Relaxed surfaces of Cu2ZnSiTe4 (I-4)

Miller indices refer to the conventional cell with roughly a = 5.9 Å, c = 11.7 Å. A slab's termination, or an adsorbate's site, needn't be the most stable one. Unless it was free, the lattice is the bulk crystal's, which may come from another functional.

A (100) slab (8 Cu, 4 Si, 16 Te and 4 Zn atoms), relaxed in r2SCAN+rVV10:
32
Lattice="5.9159 0 0 0 11.6679 0 0 0 26.1051" pbc="T T F"
Te 1.805 1.553 6.844
Te 4.184 10.096 6.827
Si 3.007 11.615 8.332
Zn 0.225 2.219 8.633
Cu 5.666 9.363 8.615
Cu 2.997 5.786 9.574
Te 4.726 7.398 9.958
Te 1.527 10.327 10
Te 4.281 1.377 10.083
Te 1.203 4.285 10.061
Cu 5.913 0.03 11.52
Cu 2.876 2.988 11.484
Zn 3.012 8.759 11.452
Si 5.888 5.858 11.655
Te 1.458 1.491 13.037
Te 4.343 4.375 13.028
Te 1.5 7.325 13.068
Te 4.531 10.209 13.077
Si 2.986 0.025 14.45
Cu 2.961 5.864 14.585
Cu 0.082 8.822 14.621
Zn 5.862 2.925 14.653
Te 4.592 7.211 16.022
Te 1.755 10.119 16.044
Te 4.148 1.564 16.147
Te 1.431 4.493 16.105
Cu 5.877 11.62 16.531
Cu 3.208 3.529 17.49
Zn 2.733 8.053 17.472
Si 5.867 5.782 17.773
Te 4.69 4.262 19.278
Te 1.153 7.387 19.261

A (110) slab (6 Cu, 3 Si, 12 Te and 3 Zn atoms), relaxed in r2SCAN+rVV10 with the first 8 atoms held:
24
Lattice="7.1787 0 0 -2.3035 6.7991 0 0 0 24.7925" pbc="T T F"
Zn 3.589 0 11.346
Te 3.629 2.597 11.313
Cu -1.152 3.4 11.346
Te -1.161 5.928 11.378
Si 0 0 13.437
Te 0.033 2.51 13.395
Cu 2.438 3.4 13.437
Te 2.508 5.963 13.479
Te -1.297 6.147 6.707
Te 3.489 2.586 7.111
Cu 3.093 0.152 7.749
Zn 5.745 3.85 7.657
Cu -2.133 6.687 9.049
Si 2.414 3.397 9.21
Te 2.531 5.948 9.21
Te 0.037 2.496 9.289
Te -1.148 5.898 15.523
Te 3.467 2.327 15.575
Zn 5.89 3.24 15.571
Cu 1.406 6.282 15.807
Si 1.976 4.028 16.738
Cu 6.885 0.429 17.096
Te 0.03 2.819 17.823
Te 2.6 6.039 18.078

A (102) slab (10 Cu, 5 Si, 20 Te and 5 Zn atoms), relaxed in r2SCAN+rVV10 with the first 8 atoms held:
40
Lattice="5.9159 0 0 0 16.6172 0 0 0 22.6419" pbc="T T F"
Cu 2.958 2.048 11.305
Cu 2.958 6.202 11.305
Te 1.426 8.259 11.294
Zn 2.958 10.357 11.305
Te 1.472 12.487 11.284
Si 2.958 14.511 11.305
Te 1.532 16.577 11.285
Te 1.486 4.103 11.358
Te 1.246 12.467 6.593
Te 1.46 4.074 6.889
Te 1.356 0.037 7.004
Te 1.203 8.327 7.066
Si 2.576 2.028 7.699
Cu 2.434 6.237 7.65
Cu 2.38 10.514 7.69
Zn 2.482 14.33 7.662
Cu 0.367 12.336 8.967
Te 4.461 10.46 9.15
Zn 0.048 4.237 9.156
Te 4.365 6.259 9.196
Si 5.834 8.342 9.174
Cu 0.003 16.481 9.237
Te 4.475 2.01 9.263
Te 4.491 14.368 9.26
Te 4.602 6.326 13.322
Te 4.427 1.995 13.382
Si 5.859 4.078 13.397
Cu 5.904 12.559 13.384
Te 4.299 14.521 13.439
Te 4.319 10.295 13.545
Zn 0.216 16.52 13.633
Cu 0.328 8.474 13.671
Si 2.009 10.074 14.582
Zn 2.609 6.096 14.908
Cu 2.279 14.279 14.932
Cu 2.473 1.791 14.959
Te 1.273 3.979 15.517
Te 1.131 12.171 15.616
Te 1.347 16.396 15.91
Te 1.476 8.112 16.038

A (100) slab (12 Cu, 6 Si, 24 Te and 6 Zn atoms), relaxed in r2SCAN+rVV10 with the first 20 atoms held:
48
Lattice="5.9159 0 0 0 11.6679 0 0 0 32.021" pbc="T T F"
Te 1.532 1.436 13.046
Te 4.43 4.398 13
Te 1.426 7.27 13.059
Te 4.444 10.232 13.105
Si 2.958 0 14.532
Zn 0 2.917 14.532
Cu 2.958 5.834 14.532
Cu 0 8.751 14.532
Te 4.384 1.436 16.017
Te 4.49 7.27 16.004
Te 1.472 10.232 15.958
Te 1.486 4.398 16.063
Cu 0 0 17.489
Cu 2.958 2.917 17.489
Si 0 5.834 17.489
Zn 2.958 8.751 17.489
Te 4.43 4.398 18.916
Te 1.532 1.436 18.962
Te 1.426 7.27 18.975
Te 4.444 10.232 19.021
Te 1.806 1.521 6.838
Te 4.155 10.083 6.821
Si 2.995 11.593 8.347
Zn 0.213 2.208 8.604
Cu 5.66 9.358 8.591
Cu 2.999 5.782 9.513
Te 4.693 7.417 9.944
Te 1.249 4.243 10.04
Te 1.502 10.304 10.009
Te 4.296 1.357 10.082
Cu 2.924 2.975 11.513
Zn 2.966 8.74 11.495
Cu 5.904 0.011 11.558
Si 5.901 5.846 11.559
Si 2.973 0.012 20.462
Zn 5.908 2.906 20.526
Cu 2.97 5.845 20.463
Cu 0.034 8.809 20.508
Te 4.577 7.191 21.939
Te 1.456 4.47 22.012
Te 1.709 10.077 21.981
Te 4.181 1.583 22.077
Cu 5.875 11.616 22.508
Cu 3.214 3.524 23.43
Zn 2.745 8.042 23.417
Si 5.879 5.759 23.674
Te 4.718 4.249 25.2
Te 1.152 7.355 25.183
